Relaxed surfaces of Sc19In10Rb4 (P-3m1)

Miller indices refer to the conventional cell with roughly a = 5.0 Å, c = 46.2 Å. A slab's termination, or an adsorbate's site, needn't be the most stable one. Unless it was free, the lattice is the bulk crystal's, which may come from another functional.

A (10-11) slab (50 In, 20 Rb and 95 Sc atoms, net moment 32.7 μB), relaxed in r2SCAN+rVV10:
165
Lattice="5.0212 0 0 2.5106 46.5179 0 0 0 38.7395" pbc="T T F"
In 5.018 32.277 8.118
Sc 5.03 35.199 8.234
Rb 2.508 29.412 8.57
In 5.029 38.125 8.686
Sc 5.03 41.177 8.868
In 5.035 44.217 9.211
Sc 2.522 0.76 9.388
Sc 2.51 33.282 9.588
In 2.528 3.806 9.725
Rb 5.022 20.362 9.759
Sc 2.528 6.838 9.871
Sc 2.516 36.376 9.981
Sc 2.516 39.462 10.097
In 2.516 9.841 10.21
Sc 2.512 12.715 10.255
Sc 2.516 42.558 10.413
Sc 2.517 45.621 10.662
Sc 5.029 2.199 10.924
Sc 5.02 31.693 10.933
Sc 5.028 5.261 11.192
In 5.021 34.699 11.166
Sc 5.026 8.36 11.404
Rb 2.512 24.512 11.393
Sc 5.025 37.8 11.518
Sc 5.026 11.469 11.689
In 5.024 40.873 11.779
Rb 5.021 15.678 11.879
Sc 5.027 43.961 12.047
In 2.514 0.533 12.304
In 2.51 31.389 12.378
Sc 2.516 3.63 12.567
Sc 2.511 34.454 12.646
In 2.512 6.741 12.807
In 2.513 37.604 12.953
Sc 2.511 9.867 13.081
In 2.509 12.948 13.179
Sc 2.514 40.714 13.197
Rb 5.021 28.575 13.478
In 2.515 43.822 13.482
Sc 5.025 0.408 13.726
Sc 5.022 32.734 13.923
In 5.025 3.508 14.004
Rb 2.51 20.027 14.005
Sc 5.024 6.598 14.241
Sc 5.022 35.907 14.244
In 5.021 9.667 14.497
Sc 5.023 39.043 14.536
Sc 5.02 12.653 14.663
Sc 5.024 42.141 14.802
Sc 5.025 45.265 15.067
Sc 2.514 1.838 15.324
Sc 2.511 31.306 15.297
In 2.512 34.295 15.55
Sc 2.513 4.966 15.586
Sc 2.511 8.077 15.841
Sc 2.512 37.369 15.838
Rb 5.022 24.043 15.871
Sc 2.512 11.294 16.067
In 2.511 40.474 16.089
Rb 2.51 15.446 16.35
Sc 2.513 43.583 16.366
In 5.021 0.178 16.617
In 5.022 30.972 16.742
Sc 5.023 3.297 16.889
Sc 5.022 34.018 16.988
In 5.02 6.425 17.14
In 5.022 37.193 17.267
Sc 5.022 9.601 17.398
Sc 5.021 40.329 17.534
In 5.021 12.657 17.599
In 5.023 43.453 17.797
Rb 2.511 28.173 17.949
Sc 2.51 0.051 18.064
In 2.512 3.164 18.324
Sc 2.512 32.351 18.325
Rb 5.021 19.603 18.41
Sc 2.509 6.264 18.586
Sc 2.511 35.509 18.581
In 2.511 9.352 18.841
Sc 2.512 38.663 18.845
Sc 2.51 12.347 19.071
Sc 2.511 41.771 19.107
Sc 2.511 44.892 19.37
Sc 5.021 1.495 19.633
Sc 5.022 30.918 19.668
Sc 5.02 4.603 19.894
In 5.021 33.914 19.899
Sc 5.021 7.757 20.158
Sc 5.023 37.002 20.153
Rb 2.511 23.663 20.329
Sc 5.02 10.915 20.415
In 5.02 40.102 20.415
Sc 5.022 43.215 20.675
Rb 5.021 15.093 20.791
In 5.019 46.331 20.942
In 2.511 30.609 21.14
Sc 2.511 2.937 21.206
Sc 2.51 33.665 21.342
In 2.509 6.073 21.473
In 2.512 36.841 21.6
Sc 2.51 9.247 21.751
Sc 2.509 39.969 21.85
In 2.51 12.294 21.998
In 2.511 43.088 22.123
Rb 5.022 27.82 22.39
Sc 2.508 46.201 22.374
In 5.021 2.792 22.65
Sc 5.02 31.972 22.673
Sc 5.02 5.897 22.902
Rb 2.51 19.223 22.868
Sc 5.021 35.189 22.899
In 5.02 8.971 23.19
Sc 5.019 38.3 23.153
Sc 5.021 11.96 23.442
Sc 5.017 41.428 23.415
Sc 5.017 44.518 23.673
Sc 2.508 1.125 23.938
Sc 2.511 30.613 24.077
Sc 2.509 4.222 24.204
In 2.511 33.599 24.242
Sc 2.509 7.359 24.496
Sc 2.508 36.667 24.499
Rb 5.022 23.239 24.735
In 2.507 39.758 24.736
Sc 2.51 10.532 24.816
Sc 2.507 42.857 25.013
Rb 2.511 14.691 25.262
In 2.506 45.962 25.258
Sc 5.018 2.552 25.542
In 5.022 30.317 25.56
Sc 5.021 33.399 25.658
In 5.019 5.662 25.787
In 5.02 36.525 25.932
Sc 5.021 8.812 26.094
Sc 5.016 39.636 26.173
In 5.022 11.877 26.362
In 5.018 42.733 26.435
Sc 5.016 45.822 26.693
Rb 2.511 27.588 26.86
In 2.508 2.393 26.96
Sc 2.506 31.797 27.051
Sc 2.507 5.466 27.221
Rb 5.02 18.754 27.347
Sc 2.506 34.906 27.335
Sc 2.503 38.004 27.548
In 2.51 8.567 27.574
Sc 2.511 11.573 27.806
Sc 2.503 41.067 27.815
Sc 2.504 44.163 28.077
Sc 5.015 0.708 28.326
Sc 5.02 30.551 28.485
In 5.016 33.425 28.529
Sc 5.015 3.804 28.642
Sc 5.015 6.89 28.759
Sc 5.003 36.428 28.869
Rb 2.51 22.904 28.98
In 5.004 39.46 29.014
Sc 5.022 9.983 29.152
Sc 5.01 42.506 29.351
In 5.007 45.567 29.529
Sc 2.502 2.089 29.872
In 2.503 5.141 30.054
Rb 5.024 13.854 30.17
Sc 2.502 8.067 30.506
In 2.514 10.989 30.621

A (10-12) slab (30 In, 12 Rb and 57 Sc atoms, net moment 17.1 μB), relaxed in r2SCAN+rVV10:
99
Lattice="5.0212 0 0 0 47.1237 0 0 0 32.4998" pbc="T T F"
In 0 31.459 8.468
Rb 2.511 28.568 8.719
Sc 0 34.365 8.75
In 0 37.246 9.396
Sc 0 40.288 9.779
Sc 2.511 32.356 9.986
In 0 43.296 10.35
Sc 2.511 35.416 10.591
Sc 0 46.344 10.731
Sc 2.511 38.486 10.871
Rb 2.511 23.74 11.052
Sc 0 30.682 11.239
In 0 2.238 11.308
Sc 2.511 41.565 11.421
In 0 33.668 11.641
Sc 0 5.257 11.669
Sc 2.511 44.591 11.88
Sc 0 36.745 12.198
In 0 8.233 12.254
Sc 2.511 0.547 12.372
Sc 0 11.092 12.532
In 2.511 30.277 12.671
In 0 39.788 12.661
Sc 2.511 3.568 12.863
Rb 2.511 19.03 12.932
Sc 2.511 33.317 13.104
Sc 0 42.844 13.157
Sc 2.511 6.663 13.3
Rb 0 27.418 13.608
In 2.511 36.449 13.627
In 0 45.903 13.622
Sc 2.511 9.727 13.859
Sc 0 1.841 14.122
Sc 2.511 39.526 14.069
Sc 0 31.509 14.278
Rb 2.511 13.911 14.401
In 0 4.929 14.582
In 2.511 42.598 14.59
Sc 0 34.697 14.777
Sc 2.511 45.669 15.038
Sc 0 8.018 15.116
Sc 0 37.77 15.288
Rb 0 22.747 15.359
In 0 11.083 15.459
In 2.511 1.607 15.556
Sc 2.511 30.027 15.585
Sc 0 40.851 15.768
Sc 2.511 4.679 16.002
In 2.511 32.996 15.988
Sc 0 43.914 16.25
In 2.511 7.708 16.512
Sc 2.511 36.025 16.497
Sc 0 46.976 16.732
Sc 2.511 10.676 16.915
In 2.511 39.097 16.944
In 0 29.621 17.041
Rb 0 17.956 17.14
Sc 0 2.934 17.212
Sc 0 32.686 17.383
Sc 2.511 42.158 17.462
Sc 0 6.006 17.723
In 0 35.775 17.917
In 2.511 45.229 17.91
Rb 2.511 26.792 18.099
Sc 0 9.195 18.222
Sc 2.511 1.178 18.431
Sc 0 38.862 18.378
Sc 2.511 30.976 18.641
In 2.511 4.255 18.873
Rb 0 13.285 18.891
In 0 41.924 18.878
Sc 2.511 34.041 19.2
Sc 0 44.983 19.343
Sc 2.511 7.386 19.396
Rb 2.511 21.673 19.568
Sc 2.511 37.135 19.636
In 0 0.915 19.839
In 2.511 10.426 19.828
Sc 0 29.611 19.968
Sc 2.511 40.157 20.128
In 0 32.47 20.246
Sc 0 3.958 20.302
Sc 2.511 43.237 20.62
Sc 0 35.447 20.83
In 0 7.036 20.859
Sc 2.511 46.262 21.079
In 0 38.466 21.192
Sc 0 10.022 21.261
Rb 2.511 16.963 21.448
Sc 2.511 2.217 21.629
Sc 0 41.483 21.768
Sc 2.511 5.287 21.909
In 0 44.531 22.15
Sc 2.511 8.348 22.514
Sc 0 0.415 22.72
In 0 3.458 23.104
Sc 0 6.338 23.75
Rb 2.511 12.135 23.781
In 0 9.244 24.031

A (10-12) slab (50 In, 20 Rb and 95 Sc atoms, net moment 27.4 μB), relaxed in r2SCAN+rVV10:
165
Lattice="5.0212 0 0 0 47.1237 0 0 0 41.0474" pbc="T T F"
In 0 31.453 8.282
Rb 2.511 28.552 8.515
Sc 0 34.356 8.629
In 0 37.228 9.325
Sc 2.511 32.332 9.824
Sc 0 40.262 9.751
In 0 43.267 10.354
Sc 2.511 35.385 10.478
Sc 2.511 38.448 10.819
Sc 0 46.312 10.768
Rb 2.511 23.557 10.877
Sc 0 30.645 11.041
In 0 2.201 11.368
Sc 2.511 41.523 11.405
In 0 33.621 11.509
Sc 0 5.222 11.754
Sc 2.511 44.547 11.899
Sc 0 36.682 12.121
In 0 8.197 12.342
Sc 2.511 0.503 12.416
In 2.511 30.22 12.453
Sc 0 11.069 12.604
In 0 39.726 12.625
Rb 2.511 18.787 12.741
Sc 2.511 3.524 12.931
Sc 2.511 33.251 12.964
Sc 0 42.784 13.156
Rb 0 27.337 13.327
Sc 2.511 6.612 13.389
In 2.511 36.369 13.533
In 0 45.846 13.653
Sc 2.511 9.674 13.91
Sc 2.511 39.448 14.028
Sc 0 31.441 14.106
Sc 0 1.791 14.179
Rb 2.511 13.862 14.45
In 2.511 42.526 14.569
In 0 4.878 14.665
Sc 0 34.572 14.677
Sc 2.511 45.602 15.064
Sc 0 7.974 15.206
Rb 0 22.553 15.22
Sc 0 37.679 15.229
Sc 2.511 29.901 15.354
In 0 11.035 15.538
In 2.511 1.547 15.595
Sc 0 40.736 15.743
In 2.511 32.862 15.848
Sc 2.511 4.61 16.083
Sc 0 43.843 16.267
Sc 2.511 35.899 16.389
In 2.511 7.651 16.59
In 0 29.454 16.766
Sc 0 46.889 16.774
In 2.511 38.975 16.893
Sc 2.511 10.623 16.983
Rb 0 17.946 17.101
Sc 0 2.878 17.294
Sc 0 32.471 17.262
Sc 2.511 42.051 17.421
Rb 2.511 26.56 17.744
Sc 0 5.942 17.804
In 0 35.609 17.798
In 2.511 45.134 17.927
Sc 0 9.154 18.29
Sc 0 38.712 18.323
Sc 2.511 1.098 18.451
Sc 2.511 30.705 18.451
In 0 41.805 18.838
Rb 0 13.264 18.907
In 2.511 4.196 18.957
Sc 2.511 33.818 18.975
Sc 0 44.89 19.361
Sc 2.511 7.345 19.476
Sc 2.511 36.944 19.495
Rb 2.511 21.809 19.567
Sc 0 29.166 19.67
In 0 0.849 19.871
In 2.511 10.376 19.924
Sc 2.511 40.021 20.007
In 0 32.125 20.155
Sc 0 3.919 20.39
Sc 2.511 43.111 20.524
Sc 0 35.18 20.657
In 0 6.973 20.893
Sc 2.511 46.201 21.04
In 2.511 28.722 21.124
In 0 38.249 21.176
Sc 0 9.932 21.377
Rb 2.511 17.289 21.48
Sc 2.511 2.154 21.552
Sc 2.511 31.754 21.571
Sc 0 41.332 21.687
Sc 2.511 5.28 22.072
Rb 0 25.834 22.14
In 2.511 34.902 22.09
In 0 44.417 22.21
Sc 2.511 8.394 22.596
Sc 2.511 38 22.597
Sc 0 0.387 22.725
Sc 0 29.944 22.757
In 2.511 41.088 23.121
In 0 3.489 23.25
Sc 0 33.156 23.244
Rb 2.511 12.538 23.304
Sc 2.511 44.171 23.626
Sc 0 6.627 23.785
Sc 0 36.221 23.753
Rb 0 21.152 23.946
Sc 2.511 28.475 24.064
In 2.511 0.124 24.155
In 0 9.645 24.282
Sc 0 39.333 24.274
In 2.511 31.448 24.458
Sc 2.511 3.199 24.658
Sc 0 42.379 24.78
Sc 2.511 34.489 24.964
In 2.511 6.237 25.199
Sc 0 45.486 25.304
In 0 28.063 25.509
In 2.511 37.551 25.453
Sc 2.511 9.197 25.694
Sc 0 1.419 25.819
Rb 0 16.545 25.827
Sc 0 31.124 25.842
Sc 2.511 40.62 25.983
Sc 0 4.527 26.371
In 0 34.221 26.383
In 2.511 43.696 26.479
Rb 2.511 25.236 26.598
Sc 0 7.657 26.942
Sc 0 37.308 26.868
Sc 2.511 46.774 27.02
Sc 2.511 29.424 27.138
In 0 40.376 27.395
In 2.511 2.729 27.514
Rb 0 11.762 27.72
Sc 2.511 32.487 27.659
Sc 0 43.438 27.892
Sc 2.511 5.847 28.083
Sc 2.511 35.575 28.117
Rb 2.511 20.312 28.306
Sc 0 28.029 28.443
In 0 46.495 28.423
In 2.511 8.878 28.595
Sc 2.511 38.595 28.632
In 0 30.901 28.705
Sc 0 2.416 28.927
Sc 2.511 41.675 29.149
Sc 0 33.876 29.294
In 0 5.477 29.538
Sc 2.511 44.699 29.642
In 0 36.897 29.68
Sc 0 8.453 30.006
Sc 2.511 0.65 30.229
Rb 2.511 15.542 30.171
Sc 0 39.91 30.279
Sc 2.511 3.713 30.57
In 0 42.955 30.693
Sc 2.511 6.766 31.223
Sc 0 45.96 31.297
In 0 1.87 31.722
Sc 0 4.742 32.419
Rb 2.511 10.546 32.533
In 0 7.646 32.766

A (01-11) slab (30 In, 12 Rb and 57 Sc atoms, net moment 17.2 μB), relaxed in r2SCAN+rVV10 with the first 45 atoms held:
99
Lattice="5.0212 0 0 -2.5106 46.5179 0 0 0 30.0451" pbc="T T F"
Sc 2.511 14.522 12.279
Rb 0 30.204 12.263
Sc 2.511 45.504 12.282
In 2.511 11.529 12.561
In 2.511 42.39 12.575
Sc 2.511 8.448 12.85
Sc 2.511 39.289 12.866
In 2.511 5.348 13.141
In 2.511 36.209 13.155
Sc 2.511 2.234 13.433
Sc 2.511 33.215 13.436
Rb 0 17.533 13.453
In 0 45.634 13.726
Sc 0 13.351 13.845
Sc 0 42.511 14.019
Sc 0 10.186 14.142
In 0 39.382 14.313
Sc 0 7.046 14.437
Rb 2.511 21.928 14.496
Sc 0 36.215 14.61
Sc 0 3.934 14.73
In 0 33.161 14.897
Sc 0 0.813 15.023
In 2.511 14.983 15.148
Sc 2.511 44.21 15.316
Sc 2.511 11.929 15.435
Rb 0 26.216 15.549
Sc 2.511 41.098 15.608
In 2.511 8.762 15.732
Sc 2.511 37.957 15.903
Sc 2.511 5.632 16.026
Sc 2.511 34.793 16.2
In 2.511 2.51 16.319
Sc 0 14.929 16.609
Rb 2.511 30.611 16.592
Sc 0 45.91 16.612
In 0 11.935 16.89
In 0 42.796 16.904
Sc 0 8.854 17.179
Sc 0 39.696 17.195
In 0 5.754 17.47
In 0 36.615 17.485
Sc 0 2.64 17.763
Rb 2.511 17.94 17.782
Sc 0 33.621 17.766
Sc 0.008 13.729 7.892
In 0.001 10.898 8.315
Sc 0.013 7.88 8.498
In 0.014 4.863 8.882
Rb 2.514 16.92 8.964
Sc 0.008 1.784 9.09
Sc 2.517 12.806 9.543
In 2.511 45.233 9.456
Sc 2.512 9.667 9.741
Sc 2.507 42.147 9.661
In 2.505 39.07 10.032
Sc 2.513 6.569 10.084
Rb 0 21.479 10.17
Sc 2.504 36.065 10.194
Sc 2.513 3.487 10.341
Sc 2.513 0.381 10.65
In 2.514 33.113 10.584
In 0 14.506 10.729
Sc 0 43.815 10.937
Sc 0.001 11.437 11.132
Rb 2.51 25.706 11.228
Sc -0.001 40.691 11.19
In -0.001 8.311 11.405
Sc -0.003 37.609 11.61
Sc 0.001 5.192 11.706
Sc 0.001 34.458 11.827
In 0 2.089 12
In 2.511 46.055 18.045
Sc 2.51 13.686 18.218
Sc 2.51 42.952 18.339
Sc 2.513 10.535 18.435
In 2.512 39.833 18.64
Rb 0.001 22.438 18.817
Sc 2.511 7.453 18.855
Sc 2.51 36.707 18.913
Sc 2.511 4.329 19.108
In 2.511 33.638 19.316
Sc 2.508 1.245 19.395
In -0.003 15.031 19.461
Sc -0.003 44.657 19.704
Sc 0.007 12.078 19.851
Rb 2.511 26.665 19.875
In 0.005 9.074 20.013
Sc -0.002 41.575 19.961
Sc -0.001 38.477 20.304
Sc 0.004 5.996 20.384
Sc -0.006 35.337 20.502
In 0 2.911 20.59
Sc 2.502 46.36 20.955
Rb -0.003 31.224 21.081
In 2.497 43.281 21.163
Sc 2.497 40.264 21.547
In 2.509 37.246 21.73
Sc 2.502 34.415 22.153
